Relaxed structures: amorphous Ge15Te44S36Se5

A learned potential made each cell by melting and quenching, and DFT then relaxed it at 0 K.

A cell of the glass, with its volume free (15 Ge, 36 S, 5 Se and 44 Te atoms), relaxed in r2SCAN+rVV10:
100
Lattice="14.6704 0 0 0 14.6704 0 0 0 14.6704" pbc="T T T"
S 2.181 12.384 0.046
Te 8.396 2.288 0.308
Te 0.086 9.207 0.324
Te 3.423 7.234 0.479
Te 8.03 5.875 0.561
Te 1.655 2.444 0.85
Te 11.969 6.013 0.793
Te 10.954 10.51 0.919
Te 0.717 6.659 0.996
Te 12.971 12.364 1.339
S 7.528 9.73 1.541
Ge 7.573 11.987 1.594
Se 5.421 12.973 1.706
S 3.217 0.833 1.845
Te 11.976 1.885 2.038
S 6.815 2.266 2.235
Te 1.953 13.469 2.195
Te 11.267 8.198 2.489
S 9.51 14.387 2.846
Te 3.334 9.797 3.017
Te 0.866 3.759 3.148
S 10.425 3.492 3.179
S 8.647 12.641 3.483
S 4.896 8.041 3.581
Ge 6.854 9.126 3.579
Ge 8.056 1.24 3.741
Te 0.005 10.872 3.685
Te 14.028 1.484 3.81
Te 12.799 12.85 4.25
Te 12.324 5.7 4.582
S 8.342 7.833 4.658
S 9.5 2.665 4.799
Se 4.097 2.876 4.778
S 6.813 10.823 5.019
S 6.762 0.12 5.186
S 2.495 6.357 5.31
S 3.9 12.917 5.296
Ge 3.097 10.839 5.421
S 5.97 5.906 5.848
Te 13.606 7.77 5.878
S 10.405 10.378 6.033
S 0.935 10.661 5.98
Ge 3.989 4.871 6.081
Ge 8.346 9.56 6.08
Ge 5.581 1.725 6.234
S 1.044 0.357 6.419
Te 12.364 4.013 6.769
Ge 0.832 6.284 6.848
S 4.117 9.624 6.993
Ge 2.891 14.02 6.97
Se 0.225 3.951 7.059
Te 11.533 14.642 7.126
Te 13.794 13.051 7.178
S 9.245 5.541 7.28
S 7.165 2.695 7.508
Ge 7.098 4.931 7.474
S 4.446 0.705 7.863
S 7.623 8.967 8.111
S 3.442 4.324 8.173
Ge 10.947 10.352 8.218
S 13.057 10.862 8.366
Ge 4.275 11.181 8.577
S 6.172 12.386 8.651
S 2.552 12.589 8.707
S 1.329 7.265 8.766
Te 3.738 6.519 9.145
S 10.631 8.335 9.171
S 9.651 11.938 9.181
Te 10.113 4.484 9.317
Te 12.943 7.567 9.316
Ge 7.7 10.877 9.274
Se 6.489 5.928 9.54
Te 11.795 1.125 9.597
Te 1.018 1.546 10.056
S 4.074 9.816 10.348
Se 4.578 2.744 10.913
Te 7.861 3.965 10.946
Te 9.538 0.32 11.132
Te 2.116 3.776 11.228
Te 13.728 4.399 11.413
S 7.522 10.326 11.434
Ge 5.399 10.792 11.877
Te 13.09 7.043 12.08
Te 10.166 2.715 12.331
Te 0.998 0.117 12.406
Te 13.44 12.122 12.398
S 4.824 12.915 12.352
Te 1.515 9.453 12.581
Te 11.383 10.397 12.693
S 2.751 7.396 12.804
Te 6.281 5.593 13.148
Te 13.052 0.355 13.21
Te 4.677 1.642 13.184
Te 10.197 6.519 13.417
Te 7.409 0.013 13.746
S 5.061 9.984 13.916
Te 13.282 3.391 14.034
Ge 4.395 12.072 14.432
Te 4.175 4.102 14.522
S 8.708 12.618 14.456

A cell of the glass, with its volume free (15 Ge, 36 S, 5 Se and 44 Te atoms), relaxed in r2SCAN+rVV10:
100
Lattice="14.803 0 0 0 14.803 0 0 0 14.803" pbc="T T T"
S 3.028 4.418 0.304
S 10.611 10.219 0.347
Te 0.271 2.052 0.372
Te 4.105 12.884 0.508
Te 6.851 1.696 0.631
Te 8.801 13.375 0.585
Ge 10.787 5.716 0.836
Ge 2.748 7.879 1.038
Te 12.968 10.86 1.117
S 6.422 5.203 1.19
Ge 7.557 7.139 1.232
Te 0.582 12.817 1.458
S 3.012 10.032 1.591
Te 11.009 14.602 1.626
S 11.921 4.144 1.913
Te 7.538 10.836 2.089
S 9.394 6.56 2.366
S 13.676 7.443 2.575
Se 6.385 8.582 2.68
S 2.946 6.616 2.863
Ge 6.08 1.66 3.111
S 4.186 2.867 3.221
Ge 13.312 5.334 3.238
S 0.252 3.949 3.25
Te 1.341 10.479 3.281
Te 14.137 14.476 3.339
Te 3.669 13.624 3.808
S 5.949 14.341 3.836
Te 12.103 11.79 3.881
S 7.855 2.467 4.217
Te 10.564 9.51 4.153
Ge 12.61 7.957 4.488
Te 2.844 8.249 4.718
S 5.905 5.479 5.139
Ge 4.467 3.79 5.235
S 12.349 5.831 5.187
Te 9.403 13.918 5.39
Te 0.666 3.353 5.558
Te 6.208 10.495 5.596
Te 0.45 13.326 5.652
S 11.047 2.818 5.841
S 0.853 7.432 5.883
S 2.573 4.729 6.004
Se 14.172 9.065 5.953
Te 2.63 0.052 6.112
Ge 7.252 1.918 6.307
Te 11.556 0.43 6.6
S 5.033 2.108 6.622
Te 7.528 8.45 6.948
S 7.786 14.663 7.028
Te 5.558 6.642 7.306
Te 2.406 10.513 7.286
Te 12.519 12.289 7.355
S 10.168 6.013 7.487
Ge 10.083 3.753 7.597
Te 4.826 11.739 7.584
S 7.876 3.427 7.811
Te 9.91 11.432 8.028
S 0.88 1.876 8.319
S 3.866 0.279 9.347
S 3.779 4.012 9.287
S 11.99 8.425 9.471
Te 2.293 8.71 9.481
Ge 2.584 2.11 9.638
Ge 10.812 6.539 9.56
Te 14.285 13.01 9.557
Te 13.35 0.835 9.651
Te 10.929 3.145 10.013
Te 5.954 1.073 10.237
S 12.342 5.069 10.238
Se 4.67 8.615 10.219
Te 10.496 10.112 10.37
Te 7.34 11.861 10.388
Se 8.699 6.545 10.687
Te 11.436 14.011 11.098
Te 4.852 10.984 11.312
Ge 3.438 4.32 11.45
S 2.326 2.415 11.871
S 2.045 6.014 11.852
Te 6.288 13.9 12.102
Te 1.418 13.852 12.167
Se 5.581 4.664 12.416
Te 9.6 0.723 12.491
S 11.469 7.619 12.844
Ge 9.395 6.797 12.919
Te 13.307 10.967 13.072
Te 1.168 11.276 13.243
Te 13.97 0.284 13.364
S 9.664 4.816 13.935
Ge 1.429 5.446 13.928
S 7.873 8.058 13.987
S 9.948 11.686 13.963
S 14.421 4.145 14.112
S 4.395 7.751 14.318
Te 4.507 0.683 14.404
Te 11.165 1.834 14.439
Ge 4.845 5.58 14.467
Te 6.163 11.206 14.481
S 0.828 7.44 14.774
S 12.108 7.369 14.797

A cell of the glass, with its volume free (15 Ge, 36 S, 5 Se and 44 Te atoms), relaxed in r2SCAN+rVV10:
100
Lattice="14.6774 0 0 0 14.6774 0 0 0 14.6774" pbc="T T T"
Te 11.046 3.32 0.237
Te 4.735 4.627 0.338
S 6.541 11.197 0.439
Te 14.458 7.251 0.912
Te 10.319 9.696 1.083
Te 1.198 10.596 1.145
Se 10.284 12.263 1.076
Te 1.412 13.435 1.118
Te 2.952 2.864 1.348
Te 12.763 12.982 1.351
Te 5.026 0.165 1.593
Te 7.693 3.087 1.764
Te 11.165 5.567 1.799
Te 7.067 13.052 2.081
Te 3.223 8.42 2.4
Te 8.373 5.612 2.52
Te 10.645 1.788 2.568
Te 13.437 1.65 2.791
Se 8.435 9.165 2.777
Se 2.824 14.105 3.086
Te 4.856 6.163 3.155
Te 1.332 5.054 3.487
S 4.678 9.925 3.54
Te 13.385 4.23 3.853
S 14.083 9.076 4.013
S 8.013 0.163 4.54
Te 6.892 2.179 4.486
S 10.965 11.103 4.522
S 11.141 7.323 4.656
Ge 9.853 9.167 4.677
Te 5.839 8.101 4.897
Te 0.027 12.676 4.969
Te 1.151 10.201 5.247
S 7.286 11.89 5.429
S 1.306 6.563 5.592
Ge 12.986 8.112 5.672
S 3.932 3.927 5.76
Te 10.316 1.051 5.989
S 7.015 5.787 6.008
Te 1.553 0.96 6.143
Te 8.785 3.469 6.064
S 3.643 12.049 6.298
S 14.214 6.371 6.526
S 8.822 8.846 6.622
Ge 11.708 11.272 6.616
S 12.4 2.286 6.713
S 13.187 12.93 6.848
Ge 5.74 12.422 6.969
Ge 5.308 5.027 7.14
Ge 8.316 10.942 7.177
Ge 3.214 14.014 7.345
Te 2.237 3.273 7.381
S 12.548 9.371 7.453
S 5.413 14.569 7.544
S 10.868 5.368 7.847
S 10.109 11.986 7.997
S 4.121 6.579 8.26
Ge 11.916 3.474 8.498
S 6.611 11.151 8.615
S 5.907 3.743 8.891
S 2.202 13.685 9.312
S 13.889 3.697 9.505
S 9.224 7.98 9.604
S 10.204 2.595 9.666
Ge 10.688 6.343 9.862
Ge 4.692 5.294 9.999
S 12.877 14.605 10.127
S 12.713 7.254 10.157
Te 3.461 11.778 10.167
Te 8.654 14.059 10.421
Ge 10.858 0.702 10.713
Te 4.272 1.402 10.852
Ge 13.932 5.512 10.866
S 1.289 6.355 10.955
S 3.744 8.78 11.009
Te 2.617 4.21 11.199
S 6.325 6.145 11.275
Ge 9.071 8.814 11.677
Te 9.815 4.795 11.77
Te 0.126 9.608 11.778
S 7.074 9.78 11.804
Se 10.658 10.594 11.839
Ge 5.569 8.116 11.988
Te 5.133 13.069 12.178
Ge 13.406 0.254 12.325
Te 6.232 2.555 12.428
Te 9.256 12.59 12.65
Te 2.711 0.143 12.863
S 11.368 1.059 12.881
Se 0.491 1.713 12.926
S 13.15 4.811 12.873
Te 2.401 9.856 13.292
Te 13.63 12.55 13.429
Te 9.383 6.967 13.496
Te 13.027 8.453 13.629
Te 7.166 0.51 14.109
Te 3.134 6.808 14.14
S 5.308 7.931 14.215
S 4.805 11.649 14.298
Te 0.321 4.66 14.404

A cell of the glass, with its volume free (15 Ge, 36 S, 5 Se and 44 Te atoms), relaxed in r2SCAN+rVV10:
100
Lattice="14.7913 0 0 0 14.7913 0 0 0 14.7913" pbc="T T T"
Se 13.489 8.481 0.11
Te 11.348 3.695 0.182
S 11.458 11.279 0.208
Te 7.915 9.656 0.265
S 3.921 10.264 0.268
Te 8.813 5.663 0.648
S 3.216 3.583 0.663
Ge 2.215 5.548 0.932
Te 6.528 7.372 0.896
Te 14.067 14.022 0.855
Ge 4.582 12.249 1.031
S 14.784 5.285 1.264
S 2.664 13.358 1.332
Te 8.808 13.861 1.459
Ge 12.584 12.082 1.923
S 5.145 1.212 1.959
Te 1.139 2.038 1.985
Se 10.729 2.436 2.363
Ge 3.113 0.41 2.513
Te 4.932 3.517 2.681
Te 9.133 9.962 2.752
S 14.172 0.478 2.906
Te 3.339 6.857 2.858
S 5.787 12.378 2.926
S 13.76 10.508 2.971
Te 11.057 8.043 3.138
S 2.645 10.901 3.826
Se 11.47 13.053 3.799
Te 11.784 4.178 3.859
Te 9.602 5.922 4.288
Te 7.113 8.074 4.35
Ge 4.087 12.541 4.361
Te 8.656 0.802 4.538
Te 1.469 5.823 4.589
S 3.146 14.546 4.665
Te 7.102 3.087 4.845
Ge 13.052 11.608 4.807
Ge 1.554 11.057 5.723
S 0.002 12.686 5.71
S 0.618 9.033 5.945
Te 5.937 6.116 6.014
Te 14.234 1.762 6.197
Te 2.66 3.903 6.196
S 11.998 10.325 6.287
Te 8.063 9.746 6.44
S 4.802 11.827 6.377
Te 11.52 1.517 6.97
Te 3.929 7.749 6.982
Te 8.308 0.064 7.325
S 2.963 11.857 7.315
Ge 13.82 9.668 7.372
S 9.31 12.653 7.497
Te 6.033 2.459 7.571
Te 0.431 4.364 7.724
S 4.482 0.605 7.795
S 9.491 8.402 7.797
Te 0.642 0.109 8.067
Te 9.288 4.527 8.123
S 13.156 8.129 8.849
S 14.644 11.171 8.798
Te 11.352 12.708 8.856
Te 5.218 9.073 8.966
S 11.989 1.785 9.284
Te 5.658 14.008 9.369
Te 1.37 6.451 9.467
Te 7.163 5.396 9.641
S 1.615 1.451 9.831
Te 11.422 4.259 9.85
Se 3.633 5.421 10.042
Te 8.41 8.1 10.005
Ge 13.951 9.66 10.304
Te 6.775 2.454 10.791
Te 10.622 14.37 10.868
Te 10.654 7.108 11.201
S 14.633 13.346 11.227
S 5.248 0.532 11.288
Te 0.046 4.232 11.262
Te 4.696 7.478 11.252
S 3.152 11.622 11.559
Ge 0.556 0.644 11.662
S 0.748 8.922 11.672
S 12.579 10.545 11.813
S 6.199 9.871 12.117
S 13.444 5.741 12.518
S 9.492 12.818 12.476
Se 13.793 2.103 12.612
Ge 1.526 12.75 12.583
Te 8.403 5.468 12.688
Ge 4.733 11.11 13.104
S 2.092 0.025 13.207
Te 9.912 2.013 13.211
Te 6.126 3.684 13.196
Ge 14.236 9.919 13.199
S 2.067 6.697 13.779
S 5.651 12.973 14.03
Ge 14.675 6.544 14.204
S 0.633 11.485 14.265
S 12.116 0.049 14.37
Ge 10.472 13.246 14.415
Te 7.737 1.398 14.702

A cell of the glass, with its volume free (15 Ge, 36 S, 5 Se and 44 Te atoms), relaxed in r2SCAN+rVV10:
100
Lattice="14.6237 0 0 0 14.6237 0 0 0 14.6237" pbc="T T T"
Te 13.427 13.781 0.141
Ge 8.798 0.838 0.167
Te 7.887 8.591 0.189
Ge 0.082 6.849 0.306
Te 2.633 12.561 0.324
Te 12.077 3.923 0.368
Te 11.84 10.113 0.371
Te 10.462 7.674 0.542
Ge 5.644 5.033 1.176
S 12.94 5.965 1.403
S 9.491 13.693 1.363
S 4.89 2.961 1.549
S 8.587 2.569 1.604
S 4.1 6.52 1.84
S 1.115 7.879 1.935
Te 0.297 2.717 2.108
Te 14.089 10.127 2.258
Te 1.82 14.154 2.5
S 6.089 14.58 2.539
Ge 6.65 2.122 2.637
S 7.215 5.581 2.706
Te 12.066 12.021 2.9
S 12.861 1.824 3.06
Ge 8.043 13.612 3.082
S 4.156 11.398 3.272
S 7.634 11.464 3.341
Ge 5.461 6.681 3.609
Te 0.785 4.781 4
S 6.352 8.667 4.02
Te 1.793 11.968 4.191
Te 13.809 8.363 4.412
Te 10.482 4.489 4.49
S 6.837 2.877 4.743
Te 9.589 10.695 4.719
Ge 4.652 9.897 4.801
S 2.775 8.704 4.902
S 8.899 14.545 4.919
Te 2.188 2.68 4.983
Te 13.659 13.099 5.04
S 4.728 5.561 5.393
Te 13.168 1.481 5.463
Te 9.557 6.941 5.56
Te 4.802 14.197 5.572
Ge 7.047 0.877 5.761
Te 12.774 4.354 5.908
Ge 3.228 6.996 6.244
Te 12.078 9.422 6.265
S 1.234 6.094 6.536
Se 8.297 9.451 6.663
S 5.145 10.86 6.774
S 1.57 14.453 7.198
Te 2.432 3.843 7.562
Te 13.363 11.53 7.585
Ge 3.689 0.036 7.885
S 7.345 0.996 7.967
S 4.097 7.522 8.225
Te 10.038 6.346 8.286
Ge 4.031 9.734 8.341
S 1.925 10.517 8.343
S 13.197 1.307 8.36
Te 10.997 14.053 8.475
Te 9.53 1.882 8.623
S 4.033 2.093 8.628
Te 8.556 12.572 8.708
Te 6.404 4.373 8.883
Te 9.693 10.017 8.901
Ge 0.497 0.494 9.056
Te 7.537 6.812 9.308
Te 13.229 7.268 9.38
S 3.99 13.357 9.733
Se 0.995 6.626 9.923
Ge 2.15 12.108 9.918
Te 12.188 3.817 10.077
Te 13.451 10.01 10.193
S 5.275 10.068 10.187
S 0.196 13.178 10.239
Te 1.573 2.24 10.7
Te 7.124 2.943 11.138
S 11.386 10.439 11.187
Te 7.806 13.885 11.372
Te 11.27 5.974 11.64
Te 13.75 2.435 11.932
Ge 3.876 9.612 11.886
S 2.144 11.016 11.894
S 3.512 7.418 12.117
Te 8.061 9.079 12.107
Ge 1.306 6.975 12.235
Se 5.163 3.763 12.567
Te 11.527 13.85 12.806
Te 8.37 11.679 13.077
S 14.443 8.321 13.213
Se 2.354 14.453 13.197
S 10.52 1.378 13.421
S 6.968 0.408 13.634
Te 9.763 4.731 13.705
S 6.132 5.442 13.652
S 1.223 5.304 13.752
S 0.561 0.771 14.069
Se 4.815 9.814 14.062
Te 5.594 12.229 14.192

A cell of the glass, with its volume free (15 Ge, 36 S, 5 Se and 44 Te atoms), relaxed in r2SCAN+rVV10:
100
Lattice="14.6883 0 0 0 14.6883 0 0 0 14.6883" pbc="T T T"
S 3.339 7.719 0.08
Te 3.934 12.435 0.63
Te 11.598 11.448 0.813
Te 7.515 3.841 0.906
Te 7.347 7.605 0.925
S 3.514 3.079 1.051
Te 1.168 8 1.104
Te 7.157 10.329 1.362
Te 0.768 11.566 1.556
Te 10.832 14.034 1.629
S 11.776 3.676 1.663
Te 13.694 2.227 1.937
S 4.84 10.577 2.017
Te 7.675 14.03 2.128
Se 10.069 2.491 2.354
Te 4.827 14.483 2.51
S 13.271 11.052 2.572
S 4.724 5.969 2.678
Ge 4.107 3.858 3.047
Te 1.087 13.909 3.066
S 1.143 5.056 3.208
Ge 7.851 7.409 3.495
S 9.855 8.47 3.64
S 5.794 2.694 3.932
Se 2.202 3.484 4.383
S 8.461 5.426 4.393
S 14.039 7.992 4.449
Te 7.941 0.423 4.65
S 6.192 8.512 4.599
Te 3.337 12.805 4.559
Te 13.459 2.665 4.674
Ge 4.713 6.835 4.724
Te 13.505 13.279 4.693
Te 10.855 1.529 4.823
S 9.186 11.599 4.812
Ge 0.988 6.543 4.861
S 2.784 7.897 5.154
Ge 6.806 4.207 5.266
Ge 9.922 9.607 5.545
S 5.217 5.372 6.34
S 11.978 10.104 6.253
Te 1.607 11.046 6.285
Te 5.812 11.972 6.25
Te 0.125 0.282 6.502
Ge 13.016 8.139 6.452
S 0.301 5.245 6.552
S 7.926 2.912 6.694
Te 9.06 13.098 6.745
S 11.592 6.451 6.782
Te 11.586 14.086 7.083
S 8.628 8.785 7.164
Te 4.591 14.19 7.214
Te 4.113 10.156 7.905
Ge 10.035 7.336 8.133
S 14.464 8.529 8.124
Te 0.644 12.695 8.21
Ge 0.731 6.513 8.313
S 2.966 6.658 8.344
Te 6.206 2.956 8.534
S 8.644 5.641 8.545
Se 2.066 2.894 8.738
S 13.059 2.497 9.048
Te 6.349 0.339 9.267
S 8.538 11.288 9.664
Se 3.747 11.643 9.723
S 12.257 11.092 9.785
S 10.867 8.067 10.036
S 9.612 2.376 10.127
Ge 0.143 3.408 10.06
S 14.525 5.655 10.117
Te 5.888 7.721 10.332
Ge 9.298 4.634 10.436
Ge 3.46 6.841 10.496
Ge 10.333 10.223 10.479
Te 3.726 3.013 10.704
Ge 11.699 2.834 10.807
Te 12.529 13.251 10.91
Te 2.059 14.223 11.145
S 11.368 5.023 11.197
S 2.11 8.379 11.338
Te 8.896 13.009 11.58
S 2.986 5.04 11.764
S 7.696 4.925 11.915
Te 0.281 12.274 12.075
S 0.14 3.023 12.216
Se 5.788 8.92 12.574
Te 13.154 7.958 12.704
Te 12.785 1.505 12.787
Ge 3.407 9.106 13.01
Te 9.73 10.221 13.037
Te 8.566 2.921 13.235
S 2.737 11.15 13.249
Te 6.544 12.891 13.25
Te 5.611 0.871 13.259
S 13.845 9.941 13.607
Te 2.87 0.416 13.662
Te 10.141 0.209 13.76
Te 10.619 7.683 13.901
Te 5.066 4.255 14.304
Te 14.43 6.084 14.589
